Relaxed structures: Na3PTe4

In Na3PTe4, every Na atom was replaced by Li or Rb. Each began in the structure of Na3PTe4, and the atoms and the lattice relaxed within its symmetry.

Na3PTe4 (I-43m), relaxed in PBEsol (VASP):
{"group": "I-43m", "cell": {"a": 7.75}, "sites": [["Na", "6b", 0, 0, 0.5], ["P", "2a", 0, 0, 0], ["Te", "8c", 0.1854, 0.1854, 0.8146]]}

Li3PTe4 (I-43m), unstable to distortion according to a learned potential, relaxed in PBEsol (VASP):
{"group": "I-43m", "cell": {"a": 7.349}, "sites": [["Li", "6b", 0, 0, 0.5], ["P", "2a", 0, 0, 0], ["Te", "8c", 0.1953, 0.1953, 0.8047]]}

Rb3PTe4 (I-43m), relaxed in PBEsol (VASP):
{"group": "I-43m", "cell": {"a": 8.627}, "sites": [["P", "2a", 0, 0, 0], ["Rb", "6b", 0, 0, 0.5], ["Te", "8c", 0.1662, 0.1662, 0.8338]]}
